Relaxed structures from a DFT study of O3 adsorbed on amorphous Si3N4 with 4.3 NH2 and 4.3 NH per nm²

They can include metastable forms and reference structures, such as a clean host or a free molecule. Learned potentials proposed many of the starting structures, and made any amorphous part.

A slab (H28N46O3Si31), relaxed in r2SCAN+rVV10 with the first 39 atoms held:
108
Lattice="10.7284 0 0 0.5929 10.8538 0 0 0 26" pbc="T T F"
H 2.188 4.547 5
H 5.754 2.33 5.18
H 10.494 4.261 5.169
H 3.997 7.335 5.398
H 6.981 8.052 5.417
H 3.483 2.948 5.589
H 6.258 10.457 5.727
H 5.228 4.859 5.786
Si 1.007 4.577 5.898
H 1.956 8.568 6.009
H 10.335 1.802 6.179
N 3.734 6.919 6.282
Si 5.192 1.868 6.478
N 3.711 2.662 6.536
N 8.811 6.255 6.483
H 2.967 10.382 6.474
N 5.474 0.144 6.553
H 8.732 0.884 6.606
H 11.187 8.916 6.608
N 0.959 6.191 6.706
Si 7.428 7.49 6.714
N 8.138 0.096 6.828
Si 4.791 5.75 6.882
Si 2.231 7.385 6.867
N 10.335 8.554 7.019
N 1.193 3.546 7.276
Si 10.277 6.88 7.401
N 3.258 10.443 7.433
Si 10.619 2.415 7.501
N 6.178 6.616 7.522
Si 6.697 0.455 7.707
N 6.376 2.136 7.84
Si 2.889 3.427 7.774
Si 9.291 9.658 7.783
Si 8.696 4.95 7.914
N 7.897 8.588 7.904
N 9.094 3.269 7.985
N 3.942 4.813 8.137
N 2.371 7.853 8.543
Si 2.243 0.805 8.603
N 0.529 1.123 8.572
Si 3.466 9.262 8.638
Si 7.494 3.033 8.826
N 9.793 5.969 8.78
N 7.271 4.739 8.882
N 3.059 2.267 9.004
N 4.971 8.656 9.018
Si 6.643 8.913 9.045
Si 6.431 6.198 9.212
N 9.696 10.443 9.343
N 7.125 10.53 9.342
Si 3.902 5.108 9.82
N 3.375 10.577 9.821
Si 10.564 0.217 9.95
Si 1.944 7.078 10.094
N 7.049 7.582 10.088
N 2.268 5.35 10.238
N 5.016 6.281 10.229
N 7.776 2.475 10.446
Si 10.02 5.779 10.44
Si 8.439 10.324 10.521
Si 3.627 2.463 10.63
N 4.592 3.81 10.622
Si 4.686 7.926 10.617
N 11.088 7.097 10.729
N 10.509 4.143 10.795
N 1.044 9.729 10.834
N 3.032 7.932 11.147
Si 4.45 10.692 11.146
N 4.747 1.28 11.198
N 10.438 1.398 11.24
Si 9.406 2.821 11.253
Si 1.426 4.294 11.379
N 8.939 8.869 11.406
Si 6.457 1.787 11.526
H 5.075 4.022 11.489
N 8.711 6.03 11.506
Si 10.63 8.597 11.476
N 5.295 9.276 11.546
N 2.191 2.725 11.602
Si 7.899 7.513 11.558
N 7.389 0.405 11.891
Si 1.166 1.474 12.208
H 8.606 5.347 12.248
Si 2.219 9.143 12.172
N 2.428 0.049 12.323
H 5.581 9.118 12.506
H 7.837 10.687 12.711
N 6.182 2.89 12.807
N 9.02 3.261 12.89
N 1.383 4.968 12.966
H 1.312 5.975 13.032
N 6.995 7.602 13.032
N 0.739 8.699 12.979
H 6.947 3.433 13.179
H 6.393 6.825 13.273
H 9.853 3.622 13.351
H 8.672 2.498 13.458
H 5.454 2.685 13.475
O 3.077 0.201 13.589
H 2.075 4.629 13.618
O 3.282 8.795 13.57
N 0.693 1.681 13.829
H 7.521 7.877 13.849
H 0.735 8.067 13.765
H 10.609 1.143 14.098
O 3.141 9.883 14.416
H 1.416 1.567 14.525

A slab (H28N46O3Si31), relaxed in r2SCAN+rVV10 with the first 39 atoms held:
108
Lattice="10.7284 0 0 0.5929 10.8538 0 0 0 26" pbc="T T F"
H 2.188 4.547 5
H 5.754 2.33 5.18
H 10.494 4.261 5.169
H 3.997 7.335 5.398
H 6.981 8.052 5.417
H 3.483 2.948 5.589
H 6.258 10.457 5.727
H 5.228 4.859 5.786
Si 1.007 4.577 5.898
H 1.956 8.568 6.009
H 10.335 1.802 6.179
N 3.734 6.919 6.282
Si 5.192 1.868 6.478
N 3.711 2.662 6.536
N 8.811 6.255 6.483
H 2.967 10.382 6.474
N 5.474 0.144 6.553
H 8.732 0.884 6.606
H 11.187 8.916 6.608
N 0.959 6.191 6.706
Si 7.428 7.49 6.714
N 8.138 0.096 6.828
Si 4.791 5.75 6.882
Si 2.231 7.385 6.867
N 10.335 8.554 7.019
N 1.193 3.546 7.276
Si 10.277 6.88 7.401
N 3.258 10.443 7.433
Si 10.619 2.415 7.501
N 6.178 6.616 7.522
Si 6.697 0.455 7.707
N 6.376 2.136 7.84
Si 2.889 3.427 7.774
Si 9.291 9.658 7.783
Si 8.696 4.95 7.914
N 7.897 8.588 7.904
N 9.094 3.269 7.985
N 3.942 4.813 8.137
N 2.371 7.853 8.543
Si 2.257 0.793 8.617
N 0.531 1.131 8.562
Si 3.486 9.26 8.628
Si 7.497 3.029 8.839
N 9.804 5.959 8.786
N 7.271 4.74 8.884
N 3.075 2.258 8.992
N 4.981 8.623 9.002
Si 6.641 8.915 9.043
Si 6.429 6.199 9.215
N 7.1 10.53 9.343
N 9.641 10.493 9.327
Si 3.92 5.105 9.826
N 3.424 10.555 9.806
Si 10.521 0.262 9.907
Si 1.956 7.072 10.101
N 7.069 7.581 10.082
N 5.019 6.293 10.249
N 2.29 5.353 10.263
N 7.792 2.463 10.454
Si 10.037 5.734 10.45
Si 8.409 10.333 10.525
Si 3.655 2.451 10.617
N 4.63 3.798 10.594
Si 4.685 7.948 10.623
N 0.957 9.676 10.623
N 10.535 4.108 10.827
N 11.098 7.059 10.758
N 3.025 7.995 11.145
N 4.743 1.272 11.229
N 10.482 1.351 11.272
Si 9.438 2.771 11.281
Si 4.381 10.71 11.261
Si 1.472 4.26 11.397
Si 10.628 8.572 11.44
N 8.941 8.853 11.404
Si 6.452 1.778 11.543
H 5.086 4.01 11.478
N 8.724 6.005 11.508
N 2.224 2.692 11.567
Si 7.901 7.481 11.561
N 5.27 9.279 11.575
Si 2.144 9.371 11.846
N 7.366 0.384 11.895
Si 1.272 1.404 12.237
H 8.587 5.31 12.234
N 2.948 10.831 12.315
H 5.74 9.107 12.458
N 6.192 2.898 12.809
H 7.958 10.737 12.775
N 9.014 3.181 12.916
N 1.618 4.977 12.95
N 0.86 8.81 12.879
N 6.949 7.528 13
H 1.332 5.937 13.076
H 6.969 3.415 13.196
H 6.35 6.729 13.164
H 8.641 2.395 13.441
H 9.851 3.475 13.412
H 5.442 2.731 13.461
H 0.926 8.215 13.69
N 0.818 1.858 13.834
H 1.397 4.404 13.751
H 7.449 7.756 13.848
H 10.73 1.389 14.216
O 8.698 9.438 14.234
H 1.577 1.75 14.496
O 8.964 0.51 14.786
O 9.677 10.082 14.755

A slab (H28N46O3Si31), relaxed in r2SCAN+rVV10 with the first 39 atoms held:
108
Lattice="10.7284 0 0 0.5929 10.8538 0 0 0 26" pbc="T T F"
H 2.188 4.547 5
H 5.754 2.33 5.18
H 10.494 4.261 5.169
H 3.997 7.335 5.398
H 6.981 8.052 5.417
H 3.483 2.948 5.589
H 6.258 10.457 5.727
H 5.228 4.859 5.786
Si 1.007 4.577 5.898
H 1.956 8.568 6.009
H 10.335 1.802 6.179
N 3.734 6.919 6.282
Si 5.192 1.868 6.478
N 3.711 2.662 6.536
N 8.811 6.255 6.483
H 2.967 10.382 6.474
N 5.474 0.144 6.553
H 8.732 0.884 6.606
H 11.187 8.916 6.608
N 0.959 6.191 6.706
Si 7.428 7.49 6.714
N 8.138 0.096 6.828
Si 4.791 5.75 6.882
Si 2.231 7.385 6.867
N 10.335 8.554 7.019
N 1.193 3.546 7.276
Si 10.277 6.88 7.401
N 3.258 10.443 7.433
Si 10.619 2.415 7.501
N 6.178 6.616 7.522
Si 6.697 0.455 7.707
N 6.376 2.136 7.84
Si 2.889 3.427 7.774
Si 9.291 9.658 7.783
Si 8.696 4.95 7.914
N 7.897 8.588 7.904
N 9.094 3.269 7.985
N 3.942 4.813 8.137
N 2.371 7.853 8.543
N 5.143 8.657 8.459
Si 2.293 0.758 8.613
N 0.567 1.149 8.569
Si 3.574 9.18 8.556
Si 7.48 3.04 8.838
N 7.23 4.767 8.848
N 9.801 5.946 8.781
N 3.096 2.243 8.998
Si 6.663 8.898 9.049
Si 6.398 6.244 9.275
N 9.628 10.583 9.291
N 7.084 10.526 9.357
Si 3.898 5.129 9.813
N 3.562 10.453 9.753
Si 10.508 0.316 9.887
Si 1.945 7.104 10.105
N 7.083 7.578 10.104
N 4.914 6.412 10.151
N 2.289 5.385 10.289
N 7.768 2.508 10.468
Si 10.028 5.771 10.456
Si 8.423 10.372 10.5
Si 3.663 2.459 10.627
N 4.629 3.832 10.609
N 0.966 9.732 10.574
N 11.074 7.112 10.688
N 10.529 4.147 10.864
N 4.741 1.251 11.232
N 2.912 8.012 11.234
Si 4.41 10.647 11.24
N 10.466 1.397 11.261
Si 9.42 2.814 11.298
N 8.97 8.909 11.297
Si 1.46 4.309 11.417
Si 4.543 7.584 11.424
Si 10.625 8.622 11.37
H 5.019 4.097 11.509
N 8.703 6.033 11.507
Si 6.437 1.796 11.557
N 2.229 2.735 11.567
Si 7.955 7.551 11.557
N 5.215 9.185 11.624
N 7.375 0.41 11.888
Si 2.076 9.416 11.856
N 2.336 0.016 12.223
Si 1.266 1.446 12.197
H 8.681 5.412 12.309
H 5.994 9.206 12.284
O 4.784 6.623 12.738
H 7.931 10.73 12.744
N 6.179 2.835 12.883
N 8.981 3.237 12.92
N 1.491 5.114 12.94
N 0.771 8.885 12.865
H 6.799 3.588 13.134
H 2.298 5.707 13.099
N 7.271 7.871 13.103
H 8.458 2.536 13.431
H 5.297 2.844 13.368
H 9.815 3.44 13.462
H 6.601 7.243 13.525
H 0.891 8.14 13.54
N 0.795 1.853 13.807
H 1.337 4.531 13.753
H 7.939 8.214 13.78
O 4.001 7.511 14.039
H 10.762 1.291 14.168
H 1.558 1.811 14.472
O 4.728 7.61 15.028

A slab (H28N46O3Si31, net moment 1 μB), relaxed in r2SCAN+rVV10 with the first 39 atoms held:
108
Lattice="10.7284 0 0 0.5929 10.8538 0 0 0 26" pbc="T T F"
H 2.188 4.547 5
H 5.754 2.33 5.18
H 10.494 4.261 5.169
H 3.997 7.335 5.398
H 6.981 8.052 5.417
H 3.483 2.948 5.589
H 6.258 10.457 5.727
H 5.228 4.859 5.786
Si 1.007 4.577 5.898
H 1.956 8.568 6.009
H 10.335 1.802 6.179
N 3.734 6.919 6.282
Si 5.192 1.868 6.478
N 3.711 2.662 6.536
N 8.811 6.255 6.483
H 2.967 10.382 6.474
N 5.474 0.144 6.553
H 8.732 0.884 6.606
H 11.187 8.916 6.608
N 0.959 6.191 6.706
Si 7.428 7.49 6.714
N 8.138 0.096 6.828
Si 4.791 5.75 6.882
Si 2.231 7.385 6.867
N 10.335 8.554 7.019
N 1.193 3.546 7.276
Si 10.277 6.88 7.401
N 3.258 10.443 7.433
Si 10.619 2.415 7.501
N 6.178 6.616 7.522
Si 6.697 0.455 7.707
N 6.376 2.136 7.84
Si 2.889 3.427 7.774
Si 9.291 9.658 7.783
Si 8.696 4.95 7.914
N 7.897 8.588 7.904
N 9.094 3.269 7.985
N 3.942 4.813 8.137
N 2.371 7.853 8.543
Si 2.264 0.797 8.614
N 0.542 1.134 8.561
Si 3.474 9.249 8.62
Si 7.496 3.028 8.839
N 9.8 5.962 8.785
N 7.261 4.743 8.867
N 3.082 2.258 8.993
N 4.987 8.626 8.991
Si 6.658 8.918 9.051
Si 6.43 6.2 9.232
N 7.101 10.532 9.344
N 9.639 10.52 9.315
Si 3.913 5.098 9.825
N 3.457 10.545 9.798
Si 10.518 0.271 9.902
Si 1.959 7.069 10.109
N 7.041 7.589 10.103
N 5.005 6.293 10.232
N 2.288 5.351 10.261
N 7.789 2.482 10.456
Si 10.036 5.74 10.45
Si 8.422 10.341 10.526
Si 3.654 2.455 10.624
N 4.631 3.8 10.597
Si 4.701 7.942 10.636
N 0.972 9.681 10.597
N 10.534 4.116 10.829
N 11.104 7.059 10.758
N 3.034 8 11.139
N 4.747 1.276 11.231
N 10.478 1.357 11.267
Si 9.436 2.78 11.287
Si 4.395 10.713 11.27
Si 1.469 4.266 11.403
Si 10.634 8.583 11.422
N 8.958 8.861 11.364
Si 6.46 1.787 11.548
H 5.084 4.009 11.485
N 8.7 6.002 11.485
N 2.22 2.697 11.568
Si 7.923 7.504 11.564
N 5.27 9.28 11.58
Si 2.142 9.373 11.839
N 7.366 0.389 11.889
Si 1.264 1.41 12.235
H 8.61 5.337 12.247
N 2.944 10.84 12.287
H 5.802 9.115 12.429
N 6.193 2.913 12.808
H 7.983 10.782 12.797
N 9.018 3.187 12.921
N 0.856 8.832 12.866
N 1.619 4.983 12.952
N 7.057 7.616 13.041
H 1.335 5.942 13.085
H 6.985 3.409 13.193
H 9.852 3.492 13.413
H 6.575 6.803 13.398
H 8.656 2.401 13.456
H 5.487 2.694 13.495
H 0.919 8.24 13.679
N 0.814 1.841 13.833
H 1.418 4.409 13.758
H 7.503 8.133 13.791
H 10.73 1.372 14.223
H 1.575 1.761 14.497
O 8.14 9.929 14.548
O 8.889 0.777 14.91
O 9.262 10.363 15.049

A slab (H28N46O3Si31), relaxed in r2SCAN+rVV10 with the first 39 atoms held:
108
Lattice="10.7284 0 0 0.5929 10.8538 0 0 0 26" pbc="T T F"
H 2.188 4.547 5
H 5.754 2.33 5.18
H 10.494 4.261 5.169
H 3.997 7.335 5.398
H 6.981 8.052 5.417
H 3.483 2.948 5.589
H 6.258 10.457 5.727
H 5.228 4.859 5.786
Si 1.007 4.577 5.898
H 1.956 8.568 6.009
H 10.335 1.802 6.179
N 3.734 6.919 6.282
Si 5.192 1.868 6.478
N 3.711 2.662 6.536
N 8.811 6.255 6.483
H 2.967 10.382 6.474
N 5.474 0.144 6.553
H 8.732 0.884 6.606
H 11.187 8.916 6.608
N 0.959 6.191 6.706
Si 7.428 7.49 6.714
N 8.138 0.096 6.828
Si 4.791 5.75 6.882
Si 2.231 7.385 6.867
N 10.335 8.554 7.019
N 1.193 3.546 7.276
Si 10.277 6.88 7.401
N 3.258 10.443 7.433
Si 10.619 2.415 7.501
N 6.178 6.616 7.522
Si 6.697 0.455 7.707
N 6.376 2.136 7.84
Si 2.889 3.427 7.774
Si 9.291 9.658 7.783
Si 8.696 4.95 7.914
N 7.897 8.588 7.904
N 9.094 3.269 7.985
N 3.942 4.813 8.137
N 2.371 7.853 8.543
N 5.127 8.638 8.448
Si 2.302 0.771 8.625
N 0.573 1.151 8.565
Si 3.536 9.194 8.583
Si 7.481 3.039 8.843
N 7.227 4.764 8.85
N 9.795 5.95 8.782
N 3.104 2.259 9.006
Si 6.671 8.894 9.061
Si 6.394 6.239 9.254
N 9.618 10.601 9.29
N 7.071 10.523 9.351
Si 3.869 5.167 9.799
N 3.551 10.47 9.755
Si 10.503 0.326 9.889
N 4.855 6.515 10.04
Si 1.93 7.13 10.124
N 7.074 7.569 10.1
N 2.265 5.409 10.278
N 7.762 2.516 10.473
Si 10.017 5.788 10.464
Si 8.412 10.387 10.501
Si 3.666 2.502 10.639
N 4.616 3.902 10.64
N 0.955 9.742 10.573
N 11.054 7.135 10.685
N 10.523 4.166 10.877
N 4.729 1.279 11.23
Si 4.389 10.668 11.248
N 10.463 1.415 11.257
Si 9.413 2.829 11.307
N 2.896 8.031 11.252
N 8.946 8.915 11.287
Si 1.454 4.333 11.422
Si 10.604 8.641 11.371
N 8.699 6.053 11.518
Si 4.528 7.574 11.496
Si 6.425 1.814 11.568
N 2.225 2.76 11.567
H 4.925 4.218 11.557
Si 7.929 7.559 11.577
N 5.197 9.206 11.623
N 7.358 0.421 11.888
Si 2.059 9.437 11.868
N 2.322 0.037 12.24
Si 1.263 1.467 12.201
H 8.647 5.407 12.3
H 5.981 9.238 12.277
O 4.878 6.547 12.641
H 7.903 10.731 12.738
N 6.178 2.831 12.915
N 8.966 3.261 12.919
N 1.521 5.16 12.931
N 0.741 8.912 12.868
H 6.732 3.655 13.089
H 2.371 5.7 13.074
N 7.215 7.873 13.104
H 5.261 2.882 13.327
H 8.391 2.6 13.427
H 6.455 7.266 13.41
H 9.797 3.434 13.475
H 0.856 8.172 13.549
N 0.778 1.898 13.802
H 1.339 4.598 13.752
H 7.869 8.114 13.836
H 10.747 1.334 14.164
H 1.538 1.867 14.471
O 3.522 8.574 14.575
O 4.518 9.149 14.934

A slab (H28N46Si31), relaxed in r2SCAN+rVV10 with the first 39 atoms held:
105
Lattice="10.7284 0 0 0.5929 10.8538 0 0 0 26" pbc="T T F"
H 2.188 4.547 5
H 5.754 2.33 5.18
H 10.494 4.261 5.169
H 3.997 7.335 5.398
H 6.981 8.052 5.417
H 3.483 2.948 5.589
H 6.258 10.457 5.727
H 5.228 4.859 5.786
Si 1.007 4.577 5.898
H 1.956 8.568 6.009
H 10.335 1.802 6.179
N 3.734 6.919 6.282
Si 5.192 1.868 6.478
N 3.711 2.662 6.536
N 8.811 6.255 6.483
H 2.967 10.382 6.474
N 5.474 0.144 6.553
H 8.732 0.884 6.606
H 11.187 8.916 6.608
N 0.959 6.191 6.706
Si 7.428 7.49 6.714
N 8.138 0.096 6.828
Si 4.791 5.75 6.882
Si 2.231 7.385 6.867
N 10.335 8.554 7.019
N 1.193 3.546 7.276
Si 10.277 6.88 7.401
N 3.258 10.443 7.433
Si 10.619 2.415 7.501
N 6.178 6.616 7.522
Si 6.697 0.455 7.707
N 6.376 2.136 7.84
Si 2.889 3.427 7.774
Si 9.291 9.658 7.783
Si 8.696 4.95 7.914
N 7.897 8.588 7.904
N 9.094 3.269 7.985
N 3.942 4.813 8.137
N 2.371 7.853 8.543
Si 2.26 0.795 8.617
N 0.538 1.134 8.559
Si 3.486 9.261 8.627
Si 7.498 3.029 8.837
N 9.798 5.966 8.785
N 7.273 4.739 8.89
N 3.067 2.265 9.006
N 4.98 8.624 8.998
Si 6.639 8.917 9.039
Si 6.424 6.198 9.215
N 7.101 10.531 9.344
N 9.645 10.518 9.316
Si 3.917 5.096 9.823
N 3.429 10.558 9.805
Si 10.525 0.267 9.897
Si 1.963 7.066 10.1
N 7.037 7.588 10.096
N 5.013 6.282 10.247
N 2.291 5.343 10.269
Si 10.037 5.743 10.444
N 7.791 2.458 10.457
Si 8.424 10.338 10.511
Si 3.645 2.45 10.633
N 4.625 3.793 10.604
Si 4.702 7.942 10.613
N 0.966 9.681 10.612
N 10.529 4.111 10.801
N 11.11 7.052 10.76
N 3.035 7.988 11.145
N 4.741 1.271 11.245
N 10.481 1.357 11.266
Si 9.441 2.778 11.272
Si 4.382 10.704 11.259
Si 1.448 4.259 11.396
Si 10.637 8.575 11.423
N 8.958 8.862 11.376
Si 6.454 1.777 11.537
H 5.099 4.014 11.474
N 8.722 6.017 11.503
Si 7.92 7.504 11.539
N 2.22 2.7 11.61
N 5.268 9.276 11.582
Si 2.147 9.365 11.839
N 7.386 0.391 11.9
Si 1.264 1.386 12.239
H 8.605 5.332 12.242
N 2.953 10.826 12.313
H 5.758 9.114 12.455
H 7.841 10.667 12.717
N 6.21 2.891 12.816
N 9.043 3.228 12.905
N 0.86 8.812 12.876
N 1.413 4.963 12.972
H 1.488 5.968 13.031
N 7.036 7.625 13.034
H 6.98 3.436 13.176
H 6.409 6.857 13.244
H 9.882 3.57 13.371
H 8.682 2.464 13.465
H 5.456 2.742 13.466
H 0.951 8.147 13.629
H 1.965 4.513 13.685
H 7.629 7.778 13.84
N 0.757 1.734 13.851
H 10.659 1.219 14.126
H 1.477 1.549 14.538
